Relaxed structures: YV2Al4

One point defect at a time was put into YV2Al4: V vacancy; Y vacancy. The perfect cell has 28 atoms. Its lattice was held, and the atoms relaxed.

A neutral V vacancy in YV2Al4 (I4/mmm), 28-atom cell, spin-polarized, relaxed in r2SCAN (VASP) (doubtful):
{"group": "I-42m", "cell": {"a": 9.501, "c": 10.361}, "sites": [["Al", "16j", 0.0541, 0.2515, 0.3769], ["Al", "16j", 0.0551, 0.2504, 0.8739], ["V", "2a", 0, 0, 0], ["V", "4c", 0, 0.5, 0], ["V", "4d", 0, 0.5, 0.25], ["V", "4e", 0, 0, 0.2488], ["Y", "8i", 0.2462, 0.2462, 0.1266]]}

A neutral V vacancy in YV2Al4 (I4/mmm), 28-atom cell, spin-polarized, relaxed in PBEsol (VASP) (doubtful):
{"group": "I-42m", "cell": {"a": 9.462, "c": 10.301}, "sites": [["Al", "16j", 0.0518, 0.2493, 0.3742], ["Al", "16j", 0.0555, 0.2518, 0.8744], ["V", "2a", 0, 0, 0], ["V", "4c", 0, 0.5, 0], ["V", "4d", 0, 0.5, 0.25], ["V", "4e", 0, 0, 0.2421], ["Y", "8i", 0.2456, 0.2456, 0.1258]]}

A neutral Y vacancy in YV2Al4 (I4/mmm), 28-atom cell, relaxed in r2SCAN (VASP):
{"group": "I4/mmm", "cell": {"a": 9.501, "c": 10.361}, "sites": [["Al", "8i", 0, 0.2641, 0], ["Al", "8j", 0, 0.3137, 0.5], ["Al", "16n", 0, 0.1971, 0.2543], ["V", "16m", 0.248, 0.248, 0.3736], ["Y", "2b", 0, 0, 0.5], ["Y", "4d", 0, 0.5, 0.25]]}

A neutral Y vacancy in YV2Al4 (I4/mmm), 28-atom cell, relaxed in PBEsol (VASP):
{"group": "I4/mmm", "cell": {"a": 9.462, "c": 10.301}, "sites": [["Al", "8i", 0, 0.2615, 0], ["Al", "8j", 0, 0.3146, 0.5], ["Al", "16n", 0, 0.1975, 0.2549], ["V", "16m", 0.2481, 0.2481, 0.3734], ["Y", "2b", 0, 0, 0.5], ["Y", "4d", 0, 0.5, 0.25]]}
